Relaxed structures: P42/mnm MgTa2O6(100) on Pm-3m BaZrO3(100)

2 cells of MgTa2O6(100) on 5 of BaZrO3(100), with [010] along [012]; the film is strained by +2.2% and −0.3% in the plane and −0.8% along its normal. The learned potential PET-MAD placed the film on the substrate, for up to three pairs of terminations. DFT then relaxed up to 6 Å on each side of the interface, with the rest of the substrate held and the rest of the film rigid, and the same atoms of each slab alone.

The interface (25 Ba, 16 Mg, 171 O, 32 Ta and 25 Zr atoms), relaxed in r2SCAN+rVV10:
269
Lattice="4.1947 8.3894 0 -8.3894 4.1947 0 0 0 53.76" pbc="T T F"
O -2.106 2.092 7.234
O -6.301 6.287 7.234
O -2.106 6.287 7.234
O 2.089 6.287 7.234
O -2.106 10.481 7.234
Ba -8.383 4.197 7.384
Ba -4.188 4.197 7.384
Ba 0.007 4.197 7.384
Ba -4.188 8.392 7.384
Ba 0.007 8.392 7.384
Zr -2.097 2.097 9.275
O -0.001 2.091 9.301
O -6.294 4.192 9.301
O -2.1 4.192 9.301
O 2.095 4.192 9.301
Zr -6.291 6.291 9.275
O -4.196 6.285 9.301
Zr -2.097 6.291 9.275
O -0.001 6.285 9.301
Zr 2.098 6.291 9.275
O -2.1 8.387 9.301
O 2.095 8.387 9.301
O -4.196 10.48 9.301
Zr -2.097 10.486 9.275
O -0.001 10.48 9.301
Ba 0 -0.001 11.449
O -2.098 2.096 11.426
Ba -4.195 4.194 11.449
Ba 0 4.194 11.449
O -6.293 6.29 11.426
O -2.098 6.29 11.426
O 2.097 6.29 11.426
Ba -4.194 8.389 11.449
Ba 0 8.389 11.449
O -2.098 10.485 11.426
O -4.195 2.097 13.516
Zr -2.097 2.097 13.516
O 0 2.097 13.516
O -6.292 4.195 13.516
O -2.097 4.195 13.516
O 2.097 4.195 13.516
Zr -6.292 6.292 13.516
O -4.195 6.292 13.516
Zr -2.097 6.292 13.516
O 0 6.292 13.516
Zr 2.097 6.292 13.516
O -2.097 8.389 13.516
O 2.097 8.389 13.516
O -4.195 10.487 13.516
Zr -2.097 10.487 13.516
Ba 0 0 15.613
O -2.097 2.097 15.613
Ba -4.195 4.195 15.613
Ba 0 4.195 15.613
O -6.292 6.292 15.613
O -2.097 6.292 15.613
O 2.097 6.292 15.613
Ba -4.195 8.389 15.613
Ba 0 8.389 15.613
O -2.097 10.487 15.613
O -4.195 2.097 17.71
Zr -2.097 2.097 17.71
O 0 2.097 17.71
O -6.292 4.195 17.71
O -2.097 4.195 17.71
O 2.097 4.195 17.71
Zr -6.292 6.292 17.71
O -4.195 6.292 17.71
Zr -2.097 6.292 17.71
O 0 6.292 17.71
Zr 2.097 6.292 17.71
O -2.097 8.389 17.71
O 2.097 8.389 17.71
O -4.195 10.487 17.71
Zr -2.097 10.487 17.71
Ba 0 0 19.808
O -2.097 2.097 19.808
Ba -4.195 4.195 19.808
Ba 0 4.195 19.808
O -6.292 6.292 19.808
O -2.097 6.292 19.808
O 2.097 6.292 19.808
Ba -4.195 8.389 19.808
Ba 0 8.389 19.808
O -2.097 10.487 19.808
O 0.005 6.295 21.84
Zr -2.094 2.096 21.873
O 0.005 2.119 21.86
O -6.29 4.19 21.889
O -2.124 4.204 21.876
Zr -6.293 6.291 21.94
Zr -2.082 6.287 21.914
Zr 2.097 6.299 21.901
O -6.266 8.384 21.927
O -2.118 8.383 21.89
O 2.124 8.385 21.866
O -0.01 10.445 21.858
O -4.204 10.476 21.907
Zr -2.11 10.474 21.901
O -4.186 6.302 21.97
O -2.115 2.096 23.914
Ba -4.225 4.09 23.894
Ba -4.219 8.382 23.925
Ba 0.051 8.389 23.916
Ba 0.046 0.105 23.961
Ba -0.004 4.175 23.969
O 1.987 6.333 24.017
O -2.104 10.477 24.015
O -6.421 6.243 24.065
O -1.892 6.312 24.058
O -4.342 6.09 25.622
O -2.115 4.163 25.74
O 2.106 8.432 25.667
O -4.264 2.199 25.82
O 2.18 4.389 25.798
O -0.025 2.212 25.944
O -4.002 10.613 25.919
Zr -2.095 2.106 25.991
Zr 2.419 6.494 26.045
Zr -2.453 6.103 26.058
O -1.987 8.172 26.08
Zr -1.983 10.118 26.101
Zr -6.347 6.665 26.241
O 0.897 6.365 27.448
O -6.644 4.94 27.495
O -4.717 7.141 27.904
O -2.73 1.6 27.967
O -1.621 5.613 28.031
O -2.058 10.72 28.134
O 1.127 3.704 28.277
O 3.44 7.879 28.266
Ta -7.234 3.845 28.825
Ta 0.172 5.352 28.806
Mg -4.505 2.375 29.252
Ta -5.548 7.946 29.334
Ta 2.511 9.225 29.324
Mg -2.558 6.693 29.415
O 0.091 1.201 29.915
O 2.013 5.452 29.858
O -5.613 4.028 30.021
O -0.589 6.78 30.047
O -3.659 8.241 30.03
O -2.741 2.425 30.253
O -0.525 4.065 30.414
O 1.642 8.13 30.535
O -3.731 10.949 30.482
O -3.205 5.282 30.618
O -5.933 6.663 30.6
O -1.105 9.468 30.576
Ta -2.081 3.799 31.413
Ta -2.946 9.527 31.382
Mg 0.61 2.363 31.502
Mg 2.663 6.564 31.452
Ta -4.965 5.064 31.564
Ta -0.2 7.944 31.557
O -1.92 7.86 32.347
O -1.236 2.298 32.444
O -4.002 3.686 32.41
O -6.742 4.981 32.42
O 0.802 6.479 32.426
O -4.642 9.201 32.39
O 0.629 9.194 32.849
O 1.262 3.7 32.909
O -1.48 5.003 32.892
O -4.467 6.481 32.86
O 3.355 7.884 32.912
O -2.342 10.671 32.875
Ta -1.845 0.981 33.811
Mg -4.641 2.382 33.813
Ta -7.439 3.781 33.818
Ta 0.252 5.176 33.811
Mg -2.544 6.577 33.813
Ta -5.342 7.976 33.818
O -0.061 1.065 34.719
O 2.037 5.26 34.719
O -2.744 2.472 34.763
O -5.703 3.955 34.767
O -0.646 6.667 34.763
O -3.606 8.15 34.767
O -0.462 3.957 35.192
O -3.206 5.258 35.242
O -5.892 6.662 35.191
O 1.636 8.152 35.192
O -1.109 9.453 35.242
O -3.794 10.857 35.191
Mg 0.603 2.382 36.147
Ta -2.195 3.779 36.144
Mg 2.701 6.577 36.147
Ta -0.098 7.974 36.144
Ta -4.99 5.177 36.15
Ta -2.893 9.372 36.15
O -1.294 2.29 37.1
O -3.978 3.696 37.051
O -6.722 4.999 37.102
O 0.803 6.485 37.1
O -1.88 7.891 37.051
O -4.625 9.194 37.102
O -1.478 4.996 37.526
O -4.44 6.488 37.525
O 0.619 9.191 37.526
O -2.343 10.682 37.525
O 1.269 3.697 37.574
O 3.366 7.892 37.574
Ta -1.845 0.981 38.478
Mg -4.641 2.382 38.481
Ta -7.439 3.781 38.486
Ta 0.252 5.176 38.478
Mg -2.544 6.577 38.481
Ta -5.342 7.976 38.486
O -0.061 1.065 39.387
O -2.744 2.472 39.431
O -5.703 3.955 39.434
O 2.037 5.26 39.387
O -0.646 6.667 39.431
O -3.606 8.15 39.434
O -0.462 3.957 39.86
O -3.206 5.258 39.909
O -5.892 6.662 39.858
O 1.636 8.152 39.86
O -1.109 9.453 39.909
O -3.794 10.857 39.858
Mg 0.603 2.382 40.815
Ta -2.195 3.779 40.811
Ta -4.99 5.177 40.818
Mg 2.701 6.577 40.815
Ta -0.098 7.974 40.811
Ta -2.893 9.372 40.818
O -3.983 3.694 41.709
O -1.885 7.889 41.709
O -1.294 2.31 41.763
O -6.711 5.015 41.765
O 0.803 6.505 41.763
O -4.613 9.21 41.765
O -1.477 5.013 42.203
O -4.439 6.491 42.209
O 0.621 9.207 42.203
O -2.341 10.686 42.209
O 1.254 3.684 42.258
O 3.352 7.878 42.258
Ta -1.835 0.959 43.143
Ta -7.469 3.778 43.145
Ta 0.263 5.154 43.143
Ta -5.372 7.973 43.145
Mg -4.659 2.349 43.167
Mg -2.562 6.544 43.167
O -0.027 1.129 44.026
O 2.071 5.324 44.026
O -2.735 2.543 44.056
O -5.654 4.006 44.052
O -0.638 6.738 44.056
O -3.556 8.201 44.052
O -0.428 4.126 44.585
O -5.77 6.806 44.594
O 1.67 8.32 44.585
O -3.673 11.001 44.594
O -3.087 5.48 44.806
O -0.99 9.675 44.806
Ta -5.031 5.074 45.448
Ta -2.934 9.269 45.448
Ta -2.258 3.688 45.45
Ta -0.161 7.882 45.45
Mg 0.575 2.338 45.599
Mg 2.673 6.533 45.599
O -3.942 3.789 46.408
O -1.844 7.984 46.408
O -1.167 2.734 46.538
O -6.457 5.362 46.529
O 0.931 6.928 46.538
O -4.36 9.557 46.529

The strained slab of P42/mnm MgTa2O6(100) alone (16 Mg, 96 O and 32 Ta atoms), relaxed in r2SCAN+rVV10:
144
Lattice="4.1947 8.3894 0 -8.3894 4.1947 0 0 0 32" pbc="T T F"
O -1.236 5.325 6.791
O -4.33 6.879 6.789
O 0.861 9.519 6.792
O -2.233 11.075 6.788
O 1.292 3.762 6.907
O 3.389 7.957 6.907
Mg -2.582 6.504 7.717
Mg -0.485 10.699 7.717
Ta 0.203 5.056 7.857
Ta -5.41 7.863 7.858
Ta 2.3 9.251 7.857
Ta -3.313 12.059 7.858
O 0.043 1.263 8.517
O 2.14 5.458 8.517
O -2.627 2.6 8.707
O -5.678 4.123 8.713
O -0.529 6.794 8.708
O -3.58 8.318 8.713
O -0.418 4 9.262
O -3.18 5.308 9.294
O -5.882 6.73 9.262
O 1.68 8.195 9.263
O -1.082 9.503 9.294
O -3.785 10.924 9.261
Mg 0.579 2.336 10.146
Mg 2.676 6.531 10.146
Ta -2.23 3.759 10.165
Ta -4.989 5.138 10.169
Ta -0.133 7.954 10.165
Ta -2.892 9.334 10.168
O -4 3.664 11.046
O -1.903 7.859 11.046
O -1.305 2.273 11.101
O -6.731 4.988 11.107
O 0.793 6.468 11.102
O -4.633 9.182 11.106
O 1.25 3.674 11.603
O -1.479 4.991 11.551
O -4.453 6.481 11.552
O 3.348 7.869 11.603
O 0.618 9.186 11.551
O -2.355 10.676 11.552
Ta -1.854 0.963 12.497
Mg -4.65 2.365 12.499
Ta -7.447 3.764 12.504
Ta 0.244 5.158 12.497
Mg -2.552 6.559 12.499
Ta -5.35 7.958 12.504
O -0.069 1.048 13.405
O -2.752 2.454 13.449
O 2.029 5.242 13.405
O -0.654 6.649 13.449
O -5.712 3.937 13.453
O -3.614 8.132 13.453
O -0.47 3.939 13.878
O -3.215 5.241 13.928
O -5.9 6.644 13.877
O 1.627 8.134 13.878
O -1.117 9.435 13.928
O -3.803 10.839 13.877
Mg 0.595 2.365 14.833
Ta -2.204 3.761 14.83
Ta -4.998 5.159 14.836
Mg 2.692 6.559 14.833
Ta -0.106 7.956 14.83
Ta -2.901 9.354 14.836
O -3.986 3.678 15.737
O -1.888 7.873 15.737
O -1.303 2.272 15.786
O -6.73 4.981 15.788
O 0.795 6.467 15.786
O -4.633 9.176 15.788
O -1.486 4.979 16.212
O -4.448 6.47 16.211
O 0.611 9.174 16.212
O -2.351 10.665 16.211
O 1.261 3.679 16.26
O 3.358 7.874 16.26
Ta -1.854 0.963 17.164
Mg -4.65 2.365 17.167
Ta -7.447 3.764 17.172
Ta 0.244 5.158 17.164
Mg -2.552 6.559 17.167
Ta -5.35 7.958 17.172
O -0.069 1.048 18.073
O -2.752 2.454 18.116
O -5.712 3.937 18.12
O 2.029 5.242 18.073
O -0.654 6.649 18.116
O -3.614 8.132 18.12
O -0.47 3.939 18.546
O -5.9 6.644 18.544
O 1.627 8.134 18.546
O -3.803 10.839 18.544
O -3.215 5.241 18.595
O -1.117 9.435 18.595
Mg 0.595 2.365 19.501
Ta -2.204 3.761 19.497
Ta -4.998 5.159 19.504
Mg 2.692 6.559 19.501
Ta -0.106 7.956 19.497
Ta -2.901 9.354 19.504
O -1.302 2.292 20.449
O -3.991 3.677 20.395
O 0.795 6.487 20.449
O -1.894 7.871 20.395
O -6.719 4.998 20.451
O -4.621 9.193 20.451
O 1.246 3.666 20.944
O -1.485 4.995 20.889
O -4.447 6.473 20.895
O 3.344 7.861 20.944
O 0.613 9.19 20.889
O -2.35 10.668 20.895
Ta -1.843 0.942 21.829
Ta -7.477 3.761 21.831
Ta 0.255 5.136 21.829
Ta -5.38 7.955 21.831
Mg -2.57 6.527 21.853
Mg -0.473 10.721 21.853
O -0.035 1.111 22.712
O -2.743 2.525 22.742
O -5.662 3.989 22.738
O 2.062 5.306 22.712
O -0.646 6.72 22.742
O -3.565 8.184 22.738
O -0.436 4.108 23.271
O -5.778 6.789 23.28
O 1.662 8.303 23.271
O -3.681 10.983 23.28
O -3.096 5.463 23.492
O -0.999 9.657 23.492
Ta -2.266 3.67 24.136
Ta -5.039 5.057 24.134
Ta -0.169 7.865 24.136
Ta -2.942 9.251 24.134
Mg 0.567 2.321 24.285
Mg 2.664 6.515 24.285
O -3.95 3.771 25.094
O -1.853 7.966 25.094
O -1.175 2.716 25.224
O -6.466 5.345 25.215
O 0.922 6.911 25.224
O -4.368 9.539 25.215

The interface (25 Ba, 16 Mg, 171 O, 32 Ta and 25 Zr atoms), relaxed in r2SCAN+rVV10:
269
Lattice="4.1947 8.3894 0 -8.3894 4.1947 0 0 0 53.76" pbc="T T F"
Zr -2.099 2.093 6.987
O 0.002 2.095 6.959
O -6.289 4.192 6.96
O -2.094 4.192 6.96
Zr -6.294 6.288 6.987
O -4.192 6.289 6.959
Zr -2.099 6.288 6.987
O 0.002 6.289 6.959
Zr 2.096 6.288 6.987
O -6.289 8.387 6.96
O -2.094 8.387 6.96
O 2.101 8.387 6.96
O -4.192 10.484 6.959
Zr -2.099 10.483 6.987
O 0.002 10.484 6.959
Ba -4.197 4.192 8.894
Ba -0.002 4.192 8.894
Ba -4.197 8.387 8.894
Ba -0.002 8.387 8.894
Ba 4.193 8.387 8.894
O -2.095 2.096 8.969
O -6.29 6.29 8.969
O -2.095 6.29 8.969
O 2.1 6.291 8.969
O -2.095 10.485 8.969
Zr -2.1 2.096 11.089
O 0.001 2.095 11.08
O -6.289 4.194 11.082
O -2.094 4.194 11.082
Zr -6.294 6.291 11.089
O -4.193 6.289 11.08
Zr -2.1 6.291 11.089
O 0.001 6.289 11.08
Zr 2.095 6.291 11.089
O -6.289 8.388 11.082
O -2.094 8.388 11.082
O 2.1 8.388 11.082
O -4.193 10.484 11.08
Zr -2.1 10.486 11.089
O 0.001 10.484 11.08
Ba 0 0 13.164
O -2.097 2.097 13.164
Ba -4.195 4.195 13.164
Ba 0 4.195 13.164
O -6.292 6.292 13.164
O -2.097 6.292 13.164
O 2.097 6.292 13.164
Ba -4.195 8.389 13.164
Ba 0 8.389 13.164
O -2.097 10.487 13.164
O -4.195 2.097 15.262
Zr -2.097 2.097 15.262
O 0 2.097 15.262
O -6.292 4.195 15.262
O -2.097 4.195 15.262
O 2.097 4.195 15.262
Zr -6.292 6.292 15.262
O -4.195 6.292 15.262
Zr -2.097 6.292 15.262
O 0 6.292 15.262
Zr 2.097 6.292 15.262
O -2.097 8.389 15.262
O 2.097 8.389 15.262
O -4.195 10.487 15.262
Zr -2.097 10.487 15.262
Ba 0 0 17.359
O -2.097 2.097 17.359
Ba -4.195 4.195 17.359
Ba 0 4.195 17.359
O -6.292 6.292 17.359
O -2.097 6.292 17.359
O 2.097 6.292 17.359
Ba -4.195 8.389 17.359
Ba 0 8.389 17.359
O -2.097 10.487 17.359
O -4.195 2.097 19.456
Zr -2.097 2.097 19.456
O 0 2.097 19.456
O -6.292 4.195 19.456
O -2.097 4.195 19.456
O 2.097 4.195 19.456
Zr -6.292 6.292 19.456
O -4.195 6.292 19.456
Zr -2.097 6.292 19.456
O 0 6.292 19.456
Zr 2.097 6.292 19.456
O -2.097 8.389 19.456
O 2.097 8.389 19.456
O -4.195 10.487 19.456
Zr -2.097 10.487 19.456
Ba 0 0.005 21.537
O -2.116 2.056 21.55
Ba -4.19 4.192 21.532
Ba 0.01 4.193 21.538
O -6.298 6.287 21.549
O -2.074 6.302 21.534
Ba -4.197 8.388 21.537
Ba 0.004 8.393 21.535
O 2.075 6.325 21.576
O -2.066 10.496 21.552
O -2.091 4.192 23.534
O 0.006 2.075 23.591
O -4.211 6.301 23.616
O -2.062 8.373 23.631
O -4.185 10.497 23.604
O -4.181 2.107 23.726
Zr -2.069 2.107 23.7
O -6.281 4.191 23.738
O 2.083 4.214 23.663
Zr -6.298 6.293 23.706
Zr -2.1 6.271 23.677
Zr 2.116 6.312 23.736
Zr -2.098 10.486 23.698
O 0.014 6.302 23.777
O 2.086 8.405 23.759
Ba -4.114 4.163 25.603
Ba 0.036 4.201 25.631
Ba -4.19 8.367 25.554
Ba -0.102 8.424 25.602
O -1.964 2.326 25.746
Ba -8.349 4.188 25.669
O -2.238 6.149 25.692
O -2.135 10.325 25.733
O 2.288 6.309 25.817
O -6.412 6.38 25.752
O -1.128 7.359 28.131
O -3.651 2.89 28.252
O -6.693 4.326 28.273
O -4.449 8.495 28.281
O -1.033 1.191 28.397
O 1.037 5.357 28.454
Ta -2.14 2.567 29.224
Mg -2.652 8.295 29.21
Ta -5.573 9.567 29.226
Mg -4.932 4.06 29.273
Ta -7.71 5.409 29.319
Ta 0.093 6.799 29.352
O -0.219 3.001 29.913
O 1.963 7.196 29.917
O -5.871 5.847 30.143
O -3.793 10.087 30.132
O -2.832 4.304 30.153
O -0.81 8.449 30.31
O -2.764 1.536 30.656
O -8.184 4.305 30.749
O -0.646 5.728 30.698
O -3.37 7.033 30.721
O -6.049 8.481 30.673
O -5.489 2.836 30.77
Mg 0.37 4.067 31.565
Ta -2.432 5.479 31.604
Ta -5.178 6.889 31.609
Mg 2.479 8.291 31.593
Ta -3.113 11.076 31.628
Ta -0.348 9.688 31.658
O -1.503 4.004 32.546
O -4.21 5.405 32.485
O -6.929 6.724 32.529
O -2.125 9.616 32.525
O -4.848 10.922 32.547
O 0.63 8.219 32.573
O -1.046 1.224 33.049
O -3.782 2.541 33.017
O -6.755 4.023 33.005
O 1.053 5.413 33.043
O -1.673 6.725 32.991
O -4.651 8.219 32.992
Ta -2.055 2.702 33.947
Ta 0.043 6.897 33.947
Mg -4.851 4.104 33.95
Ta -7.648 5.503 33.955
Mg -2.753 8.298 33.95
Ta -5.551 9.697 33.955
O -0.27 2.787 34.856
O -2.953 4.193 34.9
O -5.913 5.676 34.904
O 1.827 6.981 34.856
O -0.856 8.388 34.9
O -3.815 9.871 34.904
O -2.769 1.484 35.329
O -8.198 4.189 35.328
O -0.671 5.678 35.329
O -6.101 8.383 35.328
O -5.513 2.785 35.379
O -3.416 6.98 35.379
Mg 0.394 4.104 36.284
Ta -2.405 5.5 36.28
Ta -5.2 6.898 36.287
Mg 2.491 8.298 36.284
Ta -0.307 9.695 36.28
Ta -3.102 11.093 36.287
O -1.504 4.011 37.237
O -4.187 5.417 37.188
O -6.931 6.72 37.239
O 0.594 8.206 37.237
O -2.09 9.612 37.188
O -4.834 10.915 37.239
O -1.038 1.224 37.71
O -3.785 2.523 37.662
O -6.747 4.014 37.662
O 1.06 5.418 37.71
O -1.687 6.718 37.662
O -4.65 8.209 37.662
Ta -2.055 2.702 38.615
Mg -4.851 4.104 38.618
Ta -7.648 5.503 38.622
Ta 0.043 6.897 38.615
Mg -2.753 8.298 38.618
Ta -5.551 9.697 38.622
O -0.27 2.787 39.523
O 1.827 6.981 39.523
O -2.953 4.193 39.567
O -5.913 5.676 39.571
O -0.856 8.388 39.567
O -3.815 9.871 39.571
O -2.769 1.484 39.996
O -5.513 2.785 40.046
O -8.198 4.189 39.995
O -0.671 5.678 39.996
O -3.416 6.98 40.046
O -6.101 8.383 39.995
Ta -2.405 5.5 40.948
Ta -0.307 9.695 40.948
Mg 0.394 4.104 40.952
Ta -5.2 6.898 40.955
Mg 2.491 8.298 40.952
Ta -3.102 11.093 40.955
O -4.192 5.416 41.846
O -2.095 9.61 41.846
O -1.503 4.031 41.899
O -6.92 6.737 41.902
O 0.594 8.226 41.899
O -4.823 10.931 41.902
O -3.783 2.539 42.34
O -6.745 4.018 42.345
O -1.686 6.734 42.34
O -4.648 8.212 42.345
O -1.052 1.21 42.395
O 1.045 5.405 42.395
Ta -2.044 2.681 43.279
Mg -4.868 4.071 43.304
Ta -7.678 5.5 43.281
Ta 0.053 6.875 43.279
Mg -2.771 8.265 43.304
Ta -5.581 9.694 43.281
O -0.236 2.85 44.163
O -2.944 4.264 44.193
O -5.863 5.728 44.189
O 1.861 7.045 44.163
O -0.847 8.459 44.193
O -3.766 9.923 44.189
O -2.734 1.653 44.722
O -8.077 4.333 44.731
O -0.637 5.847 44.722
O -5.979 8.528 44.731
O -5.394 3.007 44.942
O -3.297 7.202 44.942
Ta -2.467 5.409 45.587
Ta -5.24 6.796 45.584
Ta -0.37 9.604 45.587
Ta -3.143 10.99 45.584
Mg 0.366 4.059 45.736
Mg 2.463 8.254 45.736
O -4.151 5.51 46.545
O -2.054 9.705 46.545
O -1.376 4.455 46.674
O -6.667 7.083 46.666
O 0.721 8.65 46.674
O -4.569 11.278 46.666
